Relaxed structures from a DFT study of RuO(MeCp) adsorbed on Ru(0001)

They can include metastable forms and reference structures, such as a clean host or a free molecule. Learned potentials proposed many of the starting structures, and made any amorphous part.

A slab (C6H7ORu65), relaxed in rev-vdW-DF2 with the first 32 atoms held:
79
Lattice="10.8425 0 0 -5.4212 9.3898 0 0 0 25" pbc="T T F"
Ru 0 1.565 6
Ru 2.711 1.565 6
Ru 5.421 1.565 6
Ru 8.132 1.565 6
Ru -1.355 3.912 6
Ru 1.355 3.912 6
Ru 4.066 3.912 6
Ru 6.777 3.912 6
Ru -2.711 6.26 6
Ru 0 6.26 6
Ru 2.711 6.26 6
Ru 5.421 6.26 6
Ru -4.066 8.607 6
Ru -1.355 8.607 6
Ru 1.355 8.607 6
Ru 4.066 8.607 6
Ru 1.355 0.783 8.138
Ru 4.066 0.783 8.138
Ru 6.777 0.783 8.138
Ru 9.487 0.783 8.138
Ru 0 3.13 8.138
Ru 2.711 3.13 8.138
Ru 5.421 3.13 8.138
Ru 8.132 3.13 8.138
Ru -1.355 5.477 8.138
Ru 1.355 5.477 8.138
Ru 4.066 5.477 8.138
Ru 6.777 5.477 8.138
Ru -2.711 7.825 8.138
Ru 0 7.825 8.138
Ru 2.711 7.825 8.138
Ru 5.421 7.825 8.138
Ru 0.004 1.543 10.226
Ru -1.361 3.929 10.248
Ru 4.088 3.92 10.237
Ru 2.712 1.556 10.293
Ru 5.428 1.563 10.269
Ru 8.148 1.551 10.278
Ru 1.359 3.91 10.264
Ru 6.779 3.908 10.265
Ru -2.706 6.262 10.278
Ru 0.015 6.251 10.281
Ru 2.704 6.25 10.283
Ru 5.43 6.255 10.271
Ru -4.057 8.619 10.29
Ru -1.347 8.599 10.273
Ru 1.361 8.6 10.267
Ru 4.068 8.611 10.288
Ru 4.078 0.761 12.339
Ru 6.793 0.777 12.33
Ru 2.81 3.125 12.346
Ru 5.416 3.124 12.32
Ru 8.111 3.144 12.317
Ru -0.051 3.17 12.329
Ru -1.36 5.475 12.332
Ru 4.079 5.489 12.319
Ru 6.782 5.473 12.333
Ru -2.715 7.842 12.34
Ru 0.014 7.816 12.334
Ru 2.713 7.831 12.338
Ru 5.424 7.774 12.332
Ru 9.428 0.747 12.393
Ru 1.421 0.767 12.444
Ru 1.342 5.415 12.385
O 0.062 1.651 13.684
Ru 1.369 3.078 14.438
H 4.009 4.135 15.242
H 4.359 1.398 15.477
H 1.864 5.777 15.489
C 3.038 3.86 15.648
C 1.902 4.728 15.772
H 3.046 0.442 16.21
C 2.694 2.564 16.17
C 3.604 1.386 16.277
C 0.839 3.97 16.375
C 1.33 2.645 16.607
H -0.163 4.335 16.586
H 0.752 1.814 17.007
H 4.135 1.403 17.244

A slab (C6H7ORu65), relaxed in rev-vdW-DF2 with the first 32 atoms held:
79
Lattice="10.8425 0 0 -5.4212 9.3898 0 0 0 25" pbc="T T F"
Ru 0 1.565 6
Ru 2.711 1.565 6
Ru 5.421 1.565 6
Ru 8.132 1.565 6
Ru -1.355 3.912 6
Ru 1.355 3.912 6
Ru 4.066 3.912 6
Ru 6.777 3.912 6
Ru -2.711 6.26 6
Ru 0 6.26 6
Ru 2.711 6.26 6
Ru 5.421 6.26 6
Ru -4.066 8.607 6
Ru -1.355 8.607 6
Ru 1.355 8.607 6
Ru 4.066 8.607 6
Ru 1.355 0.783 8.138
Ru 4.066 0.783 8.138
Ru 6.777 0.783 8.138
Ru 9.487 0.783 8.138
Ru 0 3.13 8.138
Ru 2.711 3.13 8.138
Ru 5.421 3.13 8.138
Ru 8.132 3.13 8.138
Ru -1.355 5.477 8.138
Ru 1.355 5.477 8.138
Ru 4.066 5.477 8.138
Ru 6.777 5.477 8.138
Ru -2.711 7.825 8.138
Ru 0 7.825 8.138
Ru 2.711 7.825 8.138
Ru 5.421 7.825 8.138
Ru 2.693 1.562 10.247
Ru 5.442 1.572 10.226
Ru 0.005 6.237 10.236
Ru 0 1.56 10.278
Ru 8.126 1.551 10.291
Ru -1.347 3.908 10.271
Ru 1.361 3.912 10.265
Ru 4.086 3.905 10.278
Ru 6.774 3.908 10.288
Ru -2.706 6.271 10.283
Ru 2.715 6.255 10.269
Ru 5.43 6.258 10.267
Ru -4.051 8.599 10.281
Ru -1.351 8.605 10.264
Ru 1.364 8.61 10.294
Ru 4.077 8.604 10.273
Ru 1.355 0.788 12.332
Ru 4.006 0.808 12.328
Ru 9.47 0.777 12.34
Ru 0.007 3.127 12.333
Ru 2.688 3.141 12.317
Ru 8.177 3.153 12.332
Ru -1.358 5.46 12.319
Ru 1.358 5.485 12.32
Ru 4.079 5.466 12.329
Ru 6.773 5.472 12.339
Ru 0.055 7.74 12.347
Ru 2.735 7.825 12.338
Ru 5.436 7.817 12.334
Ru 6.823 0.733 12.445
Ru 5.422 3.198 12.393
Ru -2.665 7.868 12.385
O 5.378 1.461 13.686
Ru -0.641 9.007 14.435
H -0.416 6.165 15.228
H 2.199 7.053 15.429
H -2.83 7.372 15.511
C -0.589 7.157 15.64
C -1.867 7.797 15.784
C 0.43 8.033 16.15
C 1.888 7.732 16.237
H 2.492 8.648 16.167
C -1.645 9.08 16.391
H 3.012 0.43 16.614
C -0.235 9.223 16.598
H 5.685 0.715 16.996
H 2.118 7.242 17.198

A slab (C6H7ORu65), relaxed in rev-vdW-DF2 with the first 32 atoms held:
79
Lattice="10.8425 0 0 -5.4212 9.3898 0 0 0 25" pbc="T T F"
Ru 0 1.565 6
Ru 2.711 1.565 6
Ru 5.421 1.565 6
Ru 8.132 1.565 6
Ru -1.355 3.912 6
Ru 1.355 3.912 6
Ru 4.066 3.912 6
Ru 6.777 3.912 6
Ru -2.711 6.26 6
Ru 0 6.26 6
Ru 2.711 6.26 6
Ru 5.421 6.26 6
Ru -4.066 8.607 6
Ru -1.355 8.607 6
Ru 1.355 8.607 6
Ru 4.066 8.607 6
Ru 1.355 0.783 8.138
Ru 4.066 0.783 8.138
Ru 6.777 0.783 8.138
Ru 9.487 0.783 8.138
Ru 0 3.13 8.138
Ru 2.711 3.13 8.138
Ru 5.421 3.13 8.138
Ru 8.132 3.13 8.138
Ru -1.355 5.477 8.138
Ru 1.355 5.477 8.138
Ru 4.066 5.477 8.138
Ru 6.777 5.477 8.138
Ru -2.711 7.825 8.138
Ru 0 7.825 8.138
Ru 2.711 7.825 8.138
Ru 5.421 7.825 8.138
Ru 0.011 1.562 10.251
Ru 2.709 1.55 10.274
Ru 5.426 1.565 10.262
Ru 8.148 1.562 10.272
Ru -1.349 3.923 10.258
Ru 1.356 3.908 10.274
Ru 4.086 3.925 10.251
Ru 6.789 3.904 10.265
Ru -2.706 6.264 10.276
Ru 0.009 6.254 10.271
Ru 2.711 6.253 10.274
Ru 5.434 6.262 10.28
Ru -4.058 8.606 10.271
Ru -1.347 8.602 10.266
Ru 1.361 8.601 10.265
Ru 4.079 8.603 10.275
Ru 4.085 0.776 12.332
Ru 6.776 0.778 12.324
Ru 9.455 0.751 12.33
Ru 5.441 3.133 12.327
Ru 8.149 3.132 12.327
Ru -1.37 5.478 12.331
Ru 4.091 5.506 12.334
Ru 6.793 5.471 12.332
Ru 0.02 7.804 12.333
Ru 2.7 7.822 12.332
Ru 5.425 7.817 12.334
Ru -2.712 7.86 12.331
Ru 1.367 0.82 12.423
Ru -0.067 3.123 12.416
Ru 2.871 3.079 12.355
Ru 1.36 5.543 12.375
O 0.62 2.017 13.943
Ru 1.565 3.764 14.319
H 3.856 5.551 15.103
H 4.978 3.004 15.268
C 3.014 4.994 15.516
H 1.34 6.502 15.453
C 1.685 5.504 15.711
H 4.006 1.712 16.012
C 3.069 3.65 16.018
C 4.275 2.775 16.085
C 0.919 4.487 16.37
C 1.762 3.351 16.527
H -0.133 4.551 16.638
H 1.455 2.383 16.921
H 4.807 2.93 17.039

A slab (C6H7ORu65), relaxed in rev-vdW-DF2 with the first 32 atoms held:
79
Lattice="10.8425 0 0 -5.4212 9.3898 0 0 0 25" pbc="T T F"
Ru 0 1.565 6
Ru 2.711 1.565 6
Ru 5.421 1.565 6
Ru 8.132 1.565 6
Ru -1.355 3.912 6
Ru 1.355 3.912 6
Ru 4.066 3.912 6
Ru 6.777 3.912 6
Ru -2.711 6.26 6
Ru 0 6.26 6
Ru 2.711 6.26 6
Ru 5.421 6.26 6
Ru -4.066 8.607 6
Ru -1.355 8.607 6
Ru 1.355 8.607 6
Ru 4.066 8.607 6
Ru 1.355 0.783 8.138
Ru 4.066 0.783 8.138
Ru 6.777 0.783 8.138
Ru 9.487 0.783 8.138
Ru 0 3.13 8.138
Ru 2.711 3.13 8.138
Ru 5.421 3.13 8.138
Ru 8.132 3.13 8.138
Ru -1.355 5.477 8.138
Ru 1.355 5.477 8.138
Ru 4.066 5.477 8.138
Ru 6.777 5.477 8.138
Ru -2.711 7.825 8.138
Ru 0 7.825 8.138
Ru 2.711 7.825 8.138
Ru 5.421 7.825 8.138
Ru 5.425 6.239 10.227
Ru -1.333 8.615 10.235
Ru 4.061 8.623 10.248
Ru 0.014 1.555 10.281
Ru 2.704 1.555 10.283
Ru 5.429 1.56 10.271
Ru 8.137 1.566 10.278
Ru -1.347 3.905 10.273
Ru 1.361 3.906 10.267
Ru 4.069 3.916 10.287
Ru 6.786 3.923 10.289
Ru 2.727 6.246 10.278
Ru -2.709 6.251 10.293
Ru 0.006 6.259 10.269
Ru -4.063 8.604 10.265
Ru 1.358 8.603 10.265
Ru 4.079 0.793 12.319
Ru 6.782 0.778 12.333
Ru 9.483 0.779 12.332
Ru 0.014 3.122 12.334
Ru 2.713 3.136 12.338
Ru 5.425 3.079 12.331
Ru 8.128 3.146 12.339
Ru -1.343 5.456 12.338
Ru 1.372 5.472 12.329
Ru -2.615 7.821 12.346
Ru -0.005 7.819 12.32
Ru 2.69 7.839 12.317
Ru 5.372 7.866 12.335
Ru 1.342 0.721 12.383
Ru 4.006 5.441 12.392
Ru 6.843 5.46 12.444
O 5.482 6.341 13.684
Ru -4.032 7.733 14.445
H -1.454 8.959 15.229
H -0.898 6.253 15.4
H 1.712 1.044 15.548
C -2.395 8.605 15.645
C -3.589 9.385 15.808
H -2.126 5.186 16.126
C -2.635 7.277 16.141
C -1.64 6.168 16.208
C -4.581 8.54 16.414
C -3.994 7.247 16.601
H 5.239 8.825 16.651
H 6.343 6.367 16.996
H -1.098 6.203 17.169

A slab (C6H7ORu65), relaxed in rev-vdW-DF2 with the first 32 atoms held:
79
Lattice="10.8425 0 0 -5.4212 9.3898 0 0 0 25" pbc="T T F"
Ru 0 1.565 6
Ru 2.711 1.565 6
Ru 5.421 1.565 6
Ru 8.132 1.565 6
Ru -1.355 3.912 6
Ru 1.355 3.912 6
Ru 4.066 3.912 6
Ru 6.777 3.912 6
Ru -2.711 6.26 6
Ru 0 6.26 6
Ru 2.711 6.26 6
Ru 5.421 6.26 6
Ru -4.066 8.607 6
Ru -1.355 8.607 6
Ru 1.355 8.607 6
Ru 4.066 8.607 6
Ru 1.355 0.783 8.138
Ru 4.066 0.783 8.138
Ru 6.777 0.783 8.138
Ru 9.487 0.783 8.138
Ru 0 3.13 8.138
Ru 2.711 3.13 8.138
Ru 5.421 3.13 8.138
Ru 8.132 3.13 8.138
Ru -1.355 5.477 8.138
Ru 1.355 5.477 8.138
Ru 4.066 5.477 8.138
Ru 6.777 5.477 8.138
Ru -2.711 7.825 8.138
Ru 0 7.825 8.138
Ru 2.711 7.825 8.138
Ru 5.421 7.825 8.138
Ru 5.411 1.573 10.223
Ru 8.16 1.566 10.246
Ru 0.009 6.24 10.239
Ru 2.728 1.548 10.29
Ru 0.017 1.559 10.277
Ru -1.35 3.913 10.263
Ru 1.357 3.909 10.27
Ru 4.082 3.906 10.289
Ru 6.768 3.905 10.276
Ru -2.703 6.256 10.27
Ru 2.718 6.269 10.284
Ru 5.424 6.259 10.268
Ru -4.064 8.604 10.272
Ru -1.354 8.61 10.291
Ru 1.365 8.601 10.266
Ru 4.065 8.599 10.279
Ru 1.38 0.774 12.341
Ru 6.842 0.816 12.311
Ru 9.498 0.796 12.33
Ru -0.005 3.122 12.332
Ru 8.164 3.142 12.316
Ru 2.677 3.152 12.331
Ru -1.35 5.484 12.322
Ru 1.366 5.462 12.322
Ru 4.073 5.469 12.335
Ru 6.769 5.468 12.329
Ru -2.73 7.82 12.344
Ru 5.41 7.818 12.335
Ru 4.027 0.73 12.446
Ru 5.422 3.184 12.391
Ru -0.06 7.733 12.351
Ru 2.673 7.862 12.388
O 5.485 1.43 13.694
Ru 0.782 8.989 14.413
H 0.292 6.23 15.334
H 2.863 7.097 15.305
H 9.446 0.203 15.66
C 0.643 7.196 15.687
C 2.002 7.66 15.66
C 2.045 8.986 16.226
C -0.163 8.223 16.277
C 8.686 0.434 16.421
H 8.45 1.505 16.356
H -1.24 8.185 16.421
C 0.698 9.318 16.599
H 5.803 0.887 17.006
H 9.129 0.242 17.413
